Relaxed structures from a DFT study of gaseous OsH; name: osmium monohydride

They can include metastable forms and fragments. An ion may have rearranged or come apart. Learned potentials proposed many of the starting structures.

The neutral form of OsH (1 H and 1 Os atoms, quartet), relaxed in ωB97X-D3(BJ):
2
pbc="F F F"
Os 0.439 0.65 0.117
H -0.439 -0.65 -0.117

The cation of OsH (1 H and 1 Os atoms, charge +1, quintet), relaxed in ωB97X-D3(BJ):
2
pbc="F F F"
Os 0.452 0.644 0.112
H -0.452 -0.644 -0.112

The anion of OsH (1 H and 1 Os atoms, charge -1, triplet), relaxed in ωB97X-D3(BJ):
2
pbc="F F F"
Os 0.424 0.671 0.122
H -0.424 -0.671 -0.122
